Relaxed structures from a DFT study of randomly placed interstitial O atoms in Ru (P63/mmc); 3.1 per 100 lattice sites

They can include metastable forms, forms that only their symmetry keeps from distorting, and reference structures, such as a clean host or a free molecule. Many lattices were held, and may come from another functional. Learned potentials proposed many of the starting structures, and made any amorphous part.

A periodic cell (6 O and 192 Ru atoms), relaxed in PBEsol with the lattice free:
198
Lattice="5.3998 -9.3569 -8.5972 10.7997 -0.0004 8.5976 -5.3943 -9.348 8.5909" pbc="T T T"
Ru 4.046 -8.581 -5.35
Ru 6.752 -8.596 -5.381
Ru 5.392 -10.919 -5.004
Ru 9.452 -10.179 -3.335
Ru 8.06 -7.757 -3.31
Ru 5.415 -12.557 -3.17
Ru 2.729 -12.466 -3.193
Ru 6.806 -10.107 -3.189
Ru 2.703 -7.811 -3.165
Ru 5.389 -7.81 -3.199
Ru 4.06 -5.45 -3.168
Ru 3.99 -10.094 -3.141
Ru 9.46 -8.565 -1.464
Ru 8.165 -10.954 -1.177
Ru 10.79 -10.862 -1.195
Ru 6.754 -8.498 -1.15
Ru 2.716 -15.593 -1.108
Ru 4.046 -13.261 -1.076
Ru 6.766 -13.269 -1.086
Ru 1.367 -13.25 -1.079
Ru 5.351 -10.947 -1.149
Ru 12.149 -8.584 -1.13
Ru 5.41 -6.254 -1.059
Ru 2.692 -6.247 -1.056
Ru 8.089 -6.239 -1.093
Ru 1.361 -3.912 -1.08
Ru 4.037 -3.875 -1.074
Ru 2.697 -10.918 -1.038
Ru 1.352 -8.559 -1.04
Ru 4.044 -8.568 -1.038
O 9.45 -8.57 0.43
Ru 10.801 -12.481 0.695
Ru 6.754 -10.138 0.69
Ru 14.682 -10.038 0.922
Ru -0.008 -3.3 0.948
Ru 1.506 -0.687 0.921
Ru 0.025 -17.149 1.021
Ru 2.7 -17.131 1.034
Ru 1.36 -14.828 1.026
Ru 4.057 -14.813 1.038
Ru 5.404 -12.477 1.033
Ru 8.104 -12.485 1.032
Ru 13.496 -7.798 1.043
Ru 6.757 -14.82 1.059
Ru -0.01 -12.457 1.057
Ru 2.706 -12.474 1.07
Ru 1.337 -10.125 1.076
Ru 4.056 -10.132 1.054
Ru 12.136 -10.146 1.053
Ru 0.005 -7.797 1.095
Ru 2.698 -7.803 1.092
Ru 5.397 -7.802 1.088
Ru 1.368 -5.462 1.082
Ru 4.037 -5.458 1.101
Ru 6.74 -5.47 1.129
Ru 9.446 -5.494 1.133
Ru 2.695 -3.123 1.064
Ru 5.362 -3.095 1.097
Ru 9.443 -10.332 1.171
Ru 7.943 -7.699 1.228
Ru 10.959 -7.71 1.23
O -0.009 -1.547 1.71
O -1.345 -14.81 2.564
O 10.813 -12.473 2.588
O 6.762 -10.137 2.579
Ru 1.291 -13.286 3.142
Ru 4.1 -13.307 3.13
Ru 2.683 -10.829 3.149
Ru 4.053 -17.922 3.168
Ru 2.712 -15.589 3.179
Ru 5.411 -15.585 3.182
Ru 8.099 -15.606 3.217
Ru 6.739 -13.256 3.209
Ru 0.003 -10.898 3.218
Ru -1.336 -8.578 3.219
Ru 1.355 -8.557 3.231
Ru 4.042 -8.57 3.24
Ru 0.001 -6.23 3.221
Ru 2.696 -6.237 3.224
Ru 5.375 -6.22 3.246
Ru -1.33 -3.904 3.248
Ru 1.359 -3.91 3.226
Ru 4.031 -3.89 3.214
Ru 6.739 -3.891 3.227
Ru 9.464 -3.892 3.245
Ru 2.699 -1.57 3.203
Ru 5.409 -1.557 3.207
Ru 0.161 -15.69 3.34
Ru 12.328 -13.342 3.349
Ru -1.349 -13.068 3.349
Ru 13.512 -10.909 3.265
Ru 9.432 -8.565 3.313
Ru 12.213 -8.602 3.263
Ru 8.086 -6.201 3.291
Ru 10.792 -6.191 3.278
Ru 9.301 -13.368 3.364
Ru 5.243 -11.005 3.357
Ru 8.252 -11.011 3.405
Ru 10.825 -10.73 3.397
Ru 6.736 -8.404 3.41
Ru 13.351 -6.316 3.386
Ru 2.698 -12.474 4.988
Ru 8.102 -17.165 5.338
Ru 5.457 -17.117 5.263
Ru 4.069 -14.808 5.332
Ru 2.696 -3.131 5.344
Ru 5.395 -3.119 5.338
Ru 8.105 -3.109 5.343
Ru 6.767 -0.782 5.329
Ru 9.452 -14.853 5.385
Ru 1.371 -14.785 5.371
Ru 6.733 -14.805 5.365
Ru 12.173 -14.833 5.379
Ru 0.026 -12.451 5.376
Ru 5.394 -12.511 5.388
Ru 8.062 -12.493 5.434
Ru 10.828 -12.472 5.418
Ru -2.709 -12.448 5.386
Ru -1.334 -10.122 5.378
Ru 1.354 -10.112 5.355
Ru 4.019 -10.102 5.392
Ru 12.177 -10.118 5.448
Ru -2.686 -7.803 5.355
Ru 0.01 -7.789 5.369
Ru 2.704 -7.797 5.388
Ru 5.358 -7.769 5.42
Ru 8.115 -7.769 5.441
Ru 10.804 -7.787 5.425
Ru -1.337 -5.464 5.379
Ru 1.356 -5.462 5.363
Ru 4.046 -5.457 5.367
Ru 6.738 -5.456 5.39
Ru 9.446 -5.452 5.409
Ru 12.124 -5.44 5.428
Ru 10.804 -3.118 5.387
Ru 6.738 -10.138 5.454
Ru 9.446 -10.108 5.462
O 2.715 -12.473 6.874
Ru 8.04 -15.623 7.438
Ru 10.862 -15.628 7.437
Ru 3.999 -3.931 7.443
Ru 6.797 -3.92 7.433
Ru 9.448 -17.905 7.464
Ru 5.407 -15.604 7.492
Ru 9.46 -13.196 7.456
Ru -2.663 -10.921 7.489
Ru 0.014 -10.901 7.519
Ru 5.397 -10.919 7.547
Ru 10.803 -10.91 7.532
Ru -1.334 -8.564 7.491
Ru 1.339 -8.567 7.517
Ru 6.739 -8.561 7.548
Ru -4.038 -8.547 7.465
Ru 0.012 -6.223 7.505
Ru 2.7 -6.233 7.518
Ru 5.406 -6.226 7.533
Ru 8.094 -6.235 7.536
Ru 10.796 -6.242 7.545
Ru 9.428 -3.905 7.491
Ru 8.078 -1.562 7.464
Ru 10.795 -1.555 7.472
Ru 6.754 -13.247 7.556
Ru 8.097 -10.911 7.556
Ru 4.07 -8.564 7.56
Ru 9.459 -8.569 7.576
Ru 4.212 -13.351 7.676
Ru 1.205 -13.338 7.67
Ru 2.708 -10.728 7.656
Ru 9.453 -14.815 9.28
Ru 0.008 -7.778 9.646
Ru 4.041 -5.458 9.645
Ru 8.104 -3.119 9.634
Ru 6.742 -14.794 9.679
Ru 2.708 -12.465 9.719
Ru 5.44 -12.461 9.72
Ru 8.123 -12.453 9.666
Ru -1.33 -10.134 9.661
Ru 1.346 -10.111 9.677
Ru 4.079 -10.112 9.706
Ru 6.757 -10.129 9.706
Ru 9.455 -10.133 9.678
Ru 2.703 -7.777 9.671
Ru 5.411 -7.776 9.679
Ru 8.101 -7.793 9.681
Ru 6.771 -5.458 9.658
Ru 9.429 -5.456 9.672
Ru 6.756 -13.237 11.847
Ru 2.702 -10.898 11.796
Ru 5.414 -10.908 11.825
Ru 8.099 -10.895 11.824
Ru 1.357 -8.588 11.783
Ru 4.059 -8.559 11.802
Ru 6.755 -8.56 11.811
Ru 8.116 -6.25 11.82
Ru 5.412 -6.241 11.815
Ru 4.051 -10.126 13.938
Ru 5.415 -7.802 13.933
Ru 6.764 -10.121 13.964

A periodic cell (6 O and 192 Ru atoms), relaxed in PBEsol with the lattice free:
198
Lattice="-8.0983 9.3554 -4.302 -2.6977 4.6693 12.8844 10.802 9.3571 -0.0044" pbc="T T T"
Ru -6.769 8.557 -3.179
Ru -5.388 10.937 -3.185
Ru -2.674 10.937 -3.196
Ru -4.054 13.251 -3.222
Ru -1.349 13.259 -3.22
Ru 0.009 15.576 -3.223
Ru 2.681 15.602 -3.218
Ru 1.345 17.919 -3.213
Ru -4.04 5.445 -1.066
Ru -1.357 5.468 -1.073
Ru 1.353 5.479 -1.064
Ru -5.399 7.771 -1.072
Ru -2.699 7.807 -1.075
Ru -0.001 7.801 -1.058
Ru 2.712 7.812 -1.06
Ru -6.627 10.061 -1.071
Ru -4.027 10.138 -1.08
Ru -1.332 10.135 -1.061
Ru 1.345 10.153 -1.063
Ru 4.03 10.151 -1.063
Ru -5.389 12.483 -1.082
Ru -2.695 12.481 -1.08
Ru -0.002 12.476 -1.087
Ru 2.703 12.476 -1.074
Ru 5.39 12.494 -1.071
Ru 8.103 12.493 -1.093
Ru -1.353 14.801 -1.082
Ru 1.353 14.807 -1.074
Ru 4.042 14.813 -1.078
Ru 0.001 17.126 -1.088
Ru 2.695 17.14 -1.064
Ru 6.733 10.12 -0.718
Ru -8.082 10.928 0.692
Ru -5.367 10.901 1.045
Ru -6.725 13.28 1.023
Ru -1.35 3.925 1.074
Ru 1.358 3.923 1.075
Ru -2.699 6.237 1.067
Ru 2.705 6.246 1.069
Ru 5.388 6.222 1.085
Ru 0.005 6.251 1.078
Ru 6.745 8.44 1.078
Ru -6.73 8.552 1.065
Ru -4.05 8.573 1.073
Ru -1.347 8.571 1.069
Ru 1.356 8.572 1.063
Ru 4.047 8.575 1.073
Ru -2.692 10.907 1.051
Ru -0.008 10.914 1.069
Ru 2.689 10.91 1.057
Ru 5.282 10.988 1.067
Ru 8.21 10.979 1.071
Ru -4.049 13.245 1.054
Ru -1.347 13.243 1.059
Ru 1.358 13.243 1.063
Ru 4.055 13.275 1.059
Ru 6.755 13.259 1.054
Ru -2.715 15.579 1.059
Ru 0.016 15.579 1.058
Ru 2.699 15.603 1.069
Ru 5.408 15.589 1.069
Ru 1.348 17.908 1.079
Ru -1.351 17.732 1.208
Ru 0.019 1.564 1.437
O -8.09 10.823 2.563
Ru 6.735 10.13 2.853
Ru -5.355 12.445 3.148
Ru 0.007 3.264 3.209
Ru -4.042 5.437 3.213
Ru 4.055 5.449 3.208
Ru -1.356 5.475 3.204
Ru 1.367 5.478 3.209
Ru -5.389 7.765 3.222
Ru -2.692 7.791 3.199
Ru 0.005 7.796 3.196
Ru 2.718 7.804 3.221
Ru 5.395 7.772 3.212
Ru -4.02 10.136 3.204
Ru -1.355 10.109 3.18
Ru 1.373 10.116 3.183
Ru 4.028 10.132 3.195
Ru 9.341 10.067 3.211
Ru -2.716 12.456 3.174
Ru 0.003 12.47 3.165
Ru 2.741 12.456 3.172
Ru 5.401 12.493 3.2
Ru 8.106 12.485 3.19
Ru -8.119 12.606 3.233
Ru -4.049 14.808 3.195
Ru -1.363 14.816 3.191
Ru 1.362 14.832 3.182
Ru 4.061 14.814 3.199
Ru -2.736 17.127 3.245
Ru 0.027 17.103 3.244
Ru 2.715 17.148 3.239
Ru -6.563 10.021 3.346
Ru 1.192 19.373 3.374
O 6.755 10.113 4.731
Ru -6.714 13.29 5.03
Ru -0.005 10.73 5.225
Ru -1.511 13.332 5.229
Ru 1.506 13.336 5.211
Ru -1.366 3.932 5.334
Ru -2.696 6.231 5.333
Ru 0.004 6.245 5.338
Ru 2.722 6.233 5.345
Ru -1.36 8.57 5.345
Ru -9.447 13.238 5.341
Ru -4.05 13.231 5.349
Ru -5.387 15.601 5.334
Ru -4.029 8.577 5.361
Ru 1.369 8.573 5.355
Ru 4.046 8.572 5.378
Ru -8.098 10.899 5.39
Ru -5.354 10.926 5.368
Ru -2.688 10.914 5.351
Ru 2.689 10.899 5.359
Ru 4.057 13.247 5.362
Ru 6.763 13.247 5.357
Ru -2.702 15.592 5.368
Ru -0.01 15.57 5.363
Ru 2.686 15.61 5.372
Ru 5.418 15.587 5.358
Ru -4.058 17.931 5.384
Ru -1.361 17.897 5.381
Ru 1.34 17.889 5.418
Ru 4.068 17.907 5.378
Ru -0.031 20.269 5.395
Ru 5.24 10.994 5.483
Ru 8.265 11.007 5.479
O 0.002 12.471 6.009
O -6.738 13.238 6.908
Ru 1.368 5.52 7.426
Ru -1.347 5.468 7.5
Ru -5.379 7.827 7.46
Ru -2.68 7.807 7.486
Ru 0.002 7.808 7.475
Ru 2.705 7.805 7.516
Ru -6.738 10.126 7.508
Ru -4.034 10.13 7.505
Ru -1.334 10.133 7.525
Ru 1.331 10.121 7.534
Ru 4.007 10.118 7.53
Ru -2.681 12.493 7.534
Ru 2.673 12.463 7.512
Ru 5.406 12.473 7.5
Ru 8.109 12.495 7.527
Ru -4.033 14.804 7.523
Ru -1.37 14.806 7.543
Ru 1.327 14.794 7.501
Ru 4.039 14.814 7.46
Ru 6.786 14.802 7.471
Ru -2.705 17.14 7.517
Ru -0.024 17.126 7.512
Ru -5.382 17.158 7.512
Ru 2.699 17.175 7.49
Ru -1.367 19.469 7.527
Ru 1.336 19.469 7.512
Ru -0.013 21.832 7.501
Ru 6.732 10.131 7.572
Ru -8.261 12.344 7.644
Ru -6.718 15.008 7.639
Ru -5.216 12.386 7.665
Ru 0.009 12.471 7.889
Ru 4.046 13.068 9.537
Ru 2.528 15.695 9.527
Ru 5.551 15.688 9.492
Ru -2.684 6.223 9.604
Ru 0.044 6.258 9.615
Ru -4.068 8.604 9.627
Ru -1.317 8.592 9.628
Ru 6.744 13.224 9.637
Ru 4.05 17.934 9.638
Ru 1.351 8.559 9.655
Ru -5.394 10.885 9.696
Ru -2.689 10.923 9.669
Ru 0.008 10.859 9.738
Ru 2.69 10.898 9.678
Ru 5.386 10.892 9.661
Ru -6.76 13.25 9.701
Ru -4.014 13.259 9.708
Ru -1.39 13.285 9.745
Ru 1.409 13.282 9.726
Ru -2.709 15.594 9.678
Ru -0.019 15.588 9.666
Ru -1.352 17.916 9.668
Ru 1.336 17.936 9.657
Ru 2.695 20.232 9.694
O 4.039 14.828 10.286
Ru -1.174 5.364 11.703
Ru -2.694 7.98 11.667
Ru 6.584 14.706 11.689
Ru 0 7.804 11.788
Ru 1.356 10.128 11.821
Ru 4.048 10.13 11.829
Ru 2.693 12.439 11.833
Ru 5.396 12.436 11.828
O -2.702 6.238 12.439

A periodic cell (6 O and 192 Ru atoms), relaxed in PBEsol with the lattice free:
198
Lattice="1.3498 -2.3392 12.8845 -12.1496 -7.0167 0.0005 6.7478 -11.6906 -4.2937" pbc="T T T"
Ru -0.001 -12.53 -3.261
Ru -5.412 -17.172 -3.237
Ru -1.355 -14.828 -3.244
Ru 1.339 -14.833 -3.228
Ru 2.706 -12.506 -3.249
Ru 5.396 -12.48 -3.225
Ru 4.071 -10.155 -3.248
Ru -2.697 -17.177 -2.842
O -4.049 -14.823 -1.725
Ru -6.753 -13.255 -1.474
Ru -2.853 -10.971 -1.194
Ru 0.16 -11.043 -1.226
Ru -1.37 -8.384 -1.237
Ru 0.019 -15.581 -1.061
Ru -1.363 -13.259 -1.066
Ru 1.353 -13.3 -1.106
Ru 4.054 -13.283 -1.084
Ru -8.121 -10.896 -1.095
Ru -5.405 -10.911 -1.092
Ru 2.736 -10.947 -1.116
Ru 5.406 -10.941 -1.084
Ru -6.76 -8.576 -1.069
Ru -4.07 -8.57 -1.067
Ru 1.352 -8.579 -1.133
Ru 4.078 -8.589 -1.127
Ru -2.723 -6.211 -1.067
Ru 0.005 -6.18 -1.109
Ru 2.71 -6.193 -1.111
Ru 1.364 -3.864 -1.068
Ru -4.106 -17.966 -0.985
Ru -5.549 -15.704 -0.952
Ru -2.556 -15.652 -0.863
Ru -4.066 -13.082 -0.946
O -1.317 -10.117 -0.427
O -6.737 -13.239 0.419
Ru 1.368 -10.35 0.941
Ru -0.189 -7.666 0.946
Ru 2.852 -7.693 0.954
Ru -5.406 -17.186 1.122
Ru -2.693 -17.192 1.129
Ru -1.3 -14.797 1.125
Ru 1.367 -14.823 1.074
Ru -2.673 -12.464 1.136
Ru 0.011 -12.491 1.105
Ru 2.714 -12.516 1.055
Ru 5.393 -12.496 1.064
Ru 4.038 -10.155 1.067
Ru -9.45 -10.103 1.085
Ru -6.751 -10.113 1.085
Ru -4.063 -10.098 1.125
Ru -10.815 -7.79 1.104
Ru -8.099 -7.787 1.112
Ru -5.416 -7.789 1.083
Ru -2.715 -7.77 1.106
Ru -6.749 -5.461 1.107
Ru -4.06 -5.46 1.074
Ru -1.365 -5.424 1.08
Ru 1.33 -5.447 1.07
Ru -2.71 -3.116 1.07
Ru -0.012 -3.112 1.076
Ru -6.747 -14.987 1.233
Ru -4.049 -14.802 1.15
Ru -8.25 -12.351 1.207
Ru -5.248 -12.365 1.251
Ru -1.362 -10.115 1.454
O 1.32 -8.585 1.648
Ru -4.053 -17.95 3.218
Ru -1.331 -17.934 3.219
Ru -2.688 -15.588 3.221
Ru 0.018 -15.589 3.216
Ru 2.712 -15.598 3.212
Ru -1.338 -13.256 3.25
Ru 1.36 -13.268 3.214
Ru 4.051 -13.265 3.202
Ru 6.737 -13.262 3.206
Ru 2.736 -10.961 3.183
Ru 5.396 -10.935 3.226
Ru -9.453 -8.574 3.238
Ru -6.745 -8.58 3.243
Ru -4.053 -8.554 3.244
Ru -5.391 -6.233 3.232
Ru -2.699 -6.226 3.237
Ru -4.035 -3.91 3.215
Ru -1.353 -3.897 3.217
Ru 1.345 -3.885 3.236
Ru -0.004 -1.57 3.222
Ru -5.39 -15.618 3.251
Ru -4.019 -13.251 3.276
Ru -6.762 -13.246 3.274
Ru 0.016 -10.976 3.261
Ru -8.108 -10.873 3.259
Ru -5.403 -10.867 3.277
Ru -2.751 -10.927 3.322
Ru 4.036 -8.581 3.277
Ru -1.364 -8.493 3.32
Ru -8.04 -6.277 3.321
Ru -0.02 -6.222 3.255
Ru 2.684 -6.222 3.271
Ru 1.349 -8.487 3.523
Ru 1.373 -10.202 5.128
Ru -4.079 -19.506 5.313
Ru -5.412 -17.166 5.348
Ru -2.722 -17.134 5.301
Ru 0.05 -17.124 5.31
Ru -1.338 -14.809 5.345
Ru 2.714 -12.495 5.336
Ru 4.064 -10.152 5.344
Ru -6.758 -14.813 5.372
Ru -4.059 -14.804 5.363
Ru 1.363 -14.804 5.351
Ru 4.052 -14.816 5.359
Ru -8.111 -12.46 5.378
Ru -5.404 -12.461 5.365
Ru -2.692 -12.474 5.399
Ru -0.004 -12.491 5.364
Ru 5.387 -12.483 5.353
Ru -9.459 -10.131 5.381
Ru -6.751 -10.122 5.391
Ru -4.061 -10.118 5.399
Ru -1.367 -10.14 5.387
Ru -10.799 -7.829 5.383
Ru -8.095 -7.817 5.379
Ru -5.404 -7.795 5.378
Ru -2.717 -7.785 5.394
Ru -0.042 -7.744 5.44
Ru 2.741 -7.742 5.438
Ru -6.725 -5.454 5.39
Ru -4.047 -5.456 5.367
Ru -1.351 -5.45 5.382
Ru 1.342 -5.442 5.388
Ru -2.691 -3.14 5.362
Ru -0.008 -3.125 5.363
O 1.331 -10.117 6.991
Ru -1.316 -17.785 7.296
Ru -4.074 -17.974 7.403
Ru -2.712 -15.549 7.397
Ru -5.409 -15.593 7.473
Ru 0.022 -15.587 7.476
Ru 2.702 -15.597 7.495
Ru -1.348 -13.274 7.523
Ru 1.363 -13.257 7.519
Ru 4.043 -13.289 7.502
Ru 6.744 -13.265 7.491
Ru -6.752 -13.23 7.503
Ru -4.072 -13.233 7.498
Ru -8.097 -10.895 7.5
Ru -5.42 -10.908 7.515
Ru -2.734 -10.898 7.52
Ru 5.409 -10.915 7.49
Ru -9.453 -8.581 7.511
Ru -6.738 -8.578 7.518
Ru -4.046 -8.569 7.527
Ru -1.369 -8.561 7.536
Ru 4.053 -8.583 7.515
Ru -5.384 -6.238 7.495
Ru -2.698 -6.226 7.521
Ru -0.023 -6.2 7.539
Ru 2.715 -6.195 7.536
Ru -1.355 -3.889 7.514
Ru 1.342 -3.889 7.518
Ru 2.882 -11.024 7.623
Ru -0.199 -11.008 7.67
Ru 1.343 -8.34 7.667
Ru -2.701 -17.159 9.276
Ru -5.382 -17.229 9.548
Ru -3.995 -14.795 9.539
Ru -1.367 -14.85 9.602
Ru -6.8 -14.765 9.577
Ru -2.74 -12.465 9.642
Ru -9.461 -10.161 9.625
Ru -6.752 -10.155 9.636
Ru -8.096 -7.814 9.6
Ru -5.379 -7.78 9.634
Ru -4.048 -5.455 9.648
Ru -0.014 -3.132 9.646
Ru -8.096 -12.451 9.653
Ru -5.405 -12.468 9.653
Ru -0.009 -12.524 9.656
Ru 2.738 -12.51 9.652
Ru -4.069 -10.132 9.658
Ru -1.43 -10.083 9.677
Ru 1.374 -10.103 9.662
Ru 4.084 -10.126 9.677
Ru -2.709 -7.775 9.678
Ru -0.048 -7.748 9.695
Ru 2.727 -7.745 9.682
Ru -1.359 -5.444 9.674
Ru 1.344 -5.449 9.693
Ru -9.598 -8.677 11.661
Ru -6.594 -8.665 11.676
Ru -8.099 -10.915 11.806
Ru -4.046 -8.562 11.822
Ru -5.387 -6.245 11.794
Ru -2.708 -6.221 11.816
Ru -0.02 -6.223 11.823
Ru -1.343 -3.914 11.808
Ru 1.347 -3.901 11.814
O -8.102 -7.799 12.457
